Relaxed surfaces of DyInMg (P-62m)

Miller indices refer to the conventional cell with roughly a = 7.5 Å, c = 4.7 Å. A slab's termination, or an adsorbate's site, needn't be the most stable one. Unless it was free, the lattice is the bulk crystal's, which may come from another functional.

A (11-21) slab (12 Dy, 12 In and 12 Mg atoms), relaxed in r2SCAN with the first 18 atoms held:
36
Lattice="8.8247 0 0 -0.7249 8.7949 0 0 0 25.6101" pbc="T T F"
Mg 3.644 3.957 10.59
In 5.642 6.126 10.64
Dy 1.384 1.503 11.021
Mg 6.827 0.144 11.396
Mg -0.418 6.816 11.396
Dy 7.025 3.462 11.91
Dy 2.874 7.286 11.91
In 4.412 1.597 12.1
In 1.229 4.529 12.1
Mg 6.102 6.626 13.51
In 0 0 13.56
Dy 3.842 4.172 13.941
Mg 2.766 0.69 14.316
Mg 0.461 2.813 14.316
Dy 6.057 1.161 14.83
Dy 0.659 6.132 14.83
In 6.871 4.266 15.02
In 3.687 7.198 15.02
Mg 1.266 1.375 7.691
In 3.13 3.399 7.769
Dy 7.018 7.62 8.34
Mg 5.881 4.089 8.351
Mg 3.592 6.197 8.351
Dy 4.52 0.86 9.036
Dy 0.486 4.576 9.036
In 7.577 1.847 9.061
In 1.219 7.703 9.061
In 2.508 2.724 16.503
Mg 0.491 0.533 16.584
Dy 6.314 6.855 16.831
Mg 5.217 3.451 17.38
Mg 3.011 5.482 17.38
Dy 3.79 0.045 17.597
Dy -0.266 3.781 17.597
In 6.777 1.075 17.916
In 0.515 6.842 17.916

A (20-21) slab (24 Dy, 24 In and 24 Mg atoms), relaxed in r2SCAN with the first 34 atoms held:
72
Lattice="11.9565 0 0 -4.6988 14.2354 0 0 0 25.9915" pbc="T T F"
In 5.443 5.743 11.22
In 3.094 12.861 11.22
Dy 8.586 5.065 11.317
Dy 6.236 12.182 11.317
Mg 0.68 1.177 11.618
Mg -1.669 8.295 11.618
In 3.629 1.198 11.664
Mg 6.01 2.936 11.71
Dy 2.607 4.292 11.664
In 1.279 8.316 11.664
Mg 3.661 10.054 11.71
Dy 0.258 11.41 11.664
Dy 9.301 1.354 12.012
Dy 6.951 8.472 12.012
In -0.535 3.77 12.108
In -2.884 10.888 12.108
Mg 6.01 0.079 12.996
Mg 3.661 7.197 12.996
In 9.072 6.941 13.883
In 6.723 14.059 13.883
Dy 0.258 6.262 13.98
Dy -2.091 13.38 13.98
Mg 4.309 2.375 14.281
In 7.258 2.396 14.327
Dy 6.236 5.49 14.327
Mg 1.96 9.493 14.281
In 4.908 9.513 14.327
Dy 3.887 12.608 14.327
Mg 9.639 4.134 14.373
Mg 7.29 11.252 14.373
Dy 0.973 2.552 14.675
Dy -1.376 9.67 14.675
In 3.094 4.968 14.771
In 0.744 12.086 14.771
Mg 8.153 4.918 7.981
In 1.854 4.572 8.519
In -0.467 11.779 8.482
Dy 4.905 3.949 8.784
Mg 6.505 7.187 8.759
Mg 2.234 1.738 8.922
Mg -0.229 8.936 8.923
Dy 2.473 10.967 8.864
Mg 4.417 14.172 8.943
In 7.217 14.107 8.987
Dy 10.986 2.892 9.105
In 9.353 7.273 9.09
Dy 8.498 10.319 9.074
In 7.748 2.464 9.299
In 5.354 9.729 9.367
Dy 5.66 0.105 9.489
Dy 3.275 7.228 9.465
Mg -0.1 6.002 10.192
Mg -2.346 13.135 10.307
Mg 7.304 8.43 15.683
Mg 9.739 1.354 15.798
Dy 6.317 0.302 16.511
Dy 3.911 7.458 16.521
In 0.771 8.222 16.623
In 3.216 0.964 16.691
In -0.973 3.852 16.91
Dy -2.098 6.812 16.919
Dy -4.35 13.621 16.885
In -3.3 10.642 17.005
Mg 8.07 3.781 17.062
Mg 5.733 10.785 17.075
Dy 2.362 10.927 17.137
Mg -1.083 12.356 17.055
Dy 4.593 3.857 17.207
Mg 1.357 5.49 17.226
In 6.607 6.216 17.495
In 4.315 13.285 17.486
Mg 1.416 2.691 18.005

A (11-20) slab (9 Dy, 9 In and 9 Mg atoms), relaxed in r2SCAN with the first 9 atoms held:
27
Lattice="4.6577 0 0 0 12.9825 0 0 0 25.5488" pbc="T T F"
Mg 2.329 1.567 11.418
Mg 2.329 11.416 11.418
In 0 0 12.322
In 2.329 4.327 12.322
In 2.329 8.655 12.322
Dy 0 6.491 12.811
Dy 0 2.822 13.952
Dy 0 10.16 13.952
Mg 2.329 0 14.131
Mg 2.329 4.807 7.839
Mg 2.329 8.175 7.839
In 2.329 2.003 8.543
In 0 6.491 8.519
In 2.329 10.98 8.543
Dy 0 0 9.198
Dy 0 3.67 10.083
Dy 0 9.312 10.083
Mg 2.329 6.491 10.374
Mg 2.329 4.902 15.183
Mg 2.329 8.081 15.183
In 0 6.491 16
In 2.329 2.145 16.263
In 2.329 10.838 16.263
Dy 0 0 16.435
Dy 0 3.807 17.487
Dy 0 9.175 17.487
Mg 2.329 6.491 17.944

A (10-10) slab (6 Dy, 6 In and 6 Mg atoms), relaxed in r2SCAN with the first 8 atoms held:
18
Lattice="4.6577 0 0 0 7.4954 0 0 0 27.7253" pbc="T T F"
In 0 0 11.997
Dy 0 3.259 11.997
Mg 2.329 5.686 11.997
Mg 2.329 0.904 13.564
In 2.329 3.748 14.161
Dy 0 5.866 14.82
Dy 0 2.118 15.667
In 2.329 0 16.325
In 2.329 7.33 7.725
Dy 0 1.86 8.512
Dy 0 5.828 9.284
In 2.329 3.723 9.677
Mg 2.329 0.867 10.493
Mg 2.329 4.609 16.913
Dy 0 7.004 18.327
Mg 2.329 1.942 18.584
In 0 3.771 18.588
Mg 2.329 5.232 19.847

A (21-31) slab (15 Dy, 15 In and 15 Mg atoms), relaxed in r2SCAN with the first 17 atoms held:
45
Lattice="8.8247 0 0 1.7335 11.8302 0 0 0 25.9104" pbc="T T F"
Dy 8.759 10.752 11.351
In 6.871 2.12 11.65
Dy 3.842 1.04 11.728
In 4.917 6.615 12.011
Mg 5.378 9.527 12.049
In 2.963 11.109 12.373
Mg 2.919 4.501 12.498
Mg 7.682 7.47 12.573
Dy 2.149 8.053 12.955
Dy 0.659 2.229 13.522
In 9.329 5.427 13.82
Dy 6.301 4.347 13.899
Mg 6.102 1.004 14.22
In 7.375 9.922 14.182
In 3.687 2.587 14.544
Mg 5.378 7.808 14.668
Mg 10.141 10.778 14.744
In 10.475 11.776 7.733
Mg 9.072 2.814 7.824
Mg 8.639 9.778 8.144
In 6.817 4.536 8.171
Mg 2.613 0.642 8.346
Dy 6.089 1.39 8.699
Dy 6.344 7.404 9.384
In 6.161 10.553 9.391
Dy 3.063 9.616 9.588
In 2.48 3.22 9.787
Mg 2.888 6.14 9.758
In 9.363 7.78 10.129
Mg 0.43 1.165 10.363
Mg 5.176 4.152 10.47
Dy 8.61 4.732 10.764
Dy 4.612 11.348 15.065
Dy 3.15 5.519 15.674
Dy 8.709 7.699 15.982
In 2.901 8.669 16.055
In 8.142 1.483 16.348
Mg 8.616 4.357 16.497
In 6.149 5.903 16.829
Mg 2.052 2.364 17.012
Mg 7.948 11.131 16.997
Dy 5.391 2.793 17.15
Dy 5.57 8.959 17.617
Dy 2.484 11.036 17.928
In 3.666 0.202 18.127

A (30-31) slab (36 Dy, 36 In and 36 Mg atoms), relaxed in r2SCAN:
108
Lattice="7.4954 0 0 0 30.8144 0 0 0 27.114" pbc="T T F"
In 7.404 30.753 7.511
Dy 4.307 30.578 7.788
Mg 6.622 28.052 7.981
Mg 2.899 13.22 8.388
Dy 1.607 25.293 8.427
In 7.466 22.687 8.538
In 3.743 27.636 8.464
In 3.739 7.488 8.626
Dy 5.437 10.065 8.633
Mg 1.652 1.993 8.676
In 0.045 12.411 8.671
Mg 5.436 17.314 8.932
Mg 2.768 22.146 9.012
Mg 6.542 6.909 9.056
Dy 5.435 24.979 9.074
Dy 1.719 9.781 9.232
In 7.447 4.215 9.609
Dy 4.289 4.361 9.697
In 3.643 19.422 9.659
Dy 0.533 19.626 9.747
Mg 6.536 1.475 9.916
Mg 2.801 16.567 9.883
Dy 1.604 29.613 10.021
Dy 5.432 14.164 10.382
In 3.77 1.254 10.482
Mg 1.798 6.36 10.541
Mg 5.525 21.624 10.491
In 0.007 26.851 10.546
In 0.057 16.56 10.613
In 3.793 11.517 10.799
Dy 5.378 29.271 10.91
Mg 2.9 26.608 11.056
Dy 1.614 13.821 11.211
Mg 6.69 11.276 11.295
In 3.74 23.788 11.471
In 7.486 8.468 11.558
Dy 0.495 23.804 11.587
Dy 4.255 8.472 11.722
Mg 6.609 5.696 12.034
Mg 2.858 21.038 12.002
Dy 1.596 3.106 12.073
Dy 5.368 18.462 12.179
In 0.01 0.309 12.448
Mg 5.56 25.933 12.487
In 3.742 5.445 12.588
In 3.764 15.688 12.63
In 7.487 20.83 12.581
Mg 1.817 10.556 12.715
Dy 5.356 2.686 12.935
Dy 1.642 18.066 12.948
Mg 2.829 0.079 13.013
Mg 6.601 15.476 13.204
Dy 0.528 28.079 13.411
In 3.74 28.084 13.403
Dy 4.275 12.673 13.703
In 7.488 12.668 13.711
Mg 2.853 25.276 13.91
Mg 6.577 9.858 14.101
Dy 1.608 7.252 14.179
Dy 5.39 22.686 14.166
Mg 5.564 30.196 14.399
In 7.49 4.492 14.526
In 3.739 19.922 14.533
In 0.016 25.064 14.484
Mg 1.813 14.819 14.627
In 3.758 9.629 14.666
Dy 1.621 22.29 14.935
Dy 5.344 6.831 15.041
Mg 2.862 4.241 15.08
Mg 6.606 19.714 15.112
Dy 0.507 1.465 15.392
Dy 4.243 16.948 15.527
In 3.738 1.469 15.556
In 7.488 16.964 15.643
Mg 2.942 29.476 15.819
Dy 5.362 26.931 15.903
Mg 6.647 14.144 16.058
Dy 1.63 11.481 16.204
In 0.046 29.235 16.315
In 3.804 24.192 16.501
Mg 5.546 3.578 16.573
In 0.022 8.683 16.632
In 3.754 13.901 16.568
Mg 1.777 19.128 16.623
Dy 1.684 26.588 16.732
Dy 5.352 11.139 17.093
Mg 2.788 8.463 17.198
Mg 6.549 24.185 17.231
Dy 0.542 5.576 17.417
Dy 4.28 21.126 17.367
In 3.699 5.723 17.505
In 7.39 21.33 17.455
Dy 5.467 0.156 17.882
Dy 1.687 15.773 18.04
Mg 2.794 3.028 18.058
Mg 6.516 18.606 18.102
Mg 1.688 23.438 18.182
Mg 5.399 7.945 18.438
In 3.792 28.341 18.443
In 7.486 2.449 18.488
Dy 1.689 30.687 18.481
In 3.718 18.065 18.576
In 7.49 13.116 18.65
Dy 5.355 15.459 18.687
Mg 6.647 27.532 18.726
Mg 2.874 12.7 19.133
Dy 0.559 10.174 19.326
In 3.656 9.999 19.603
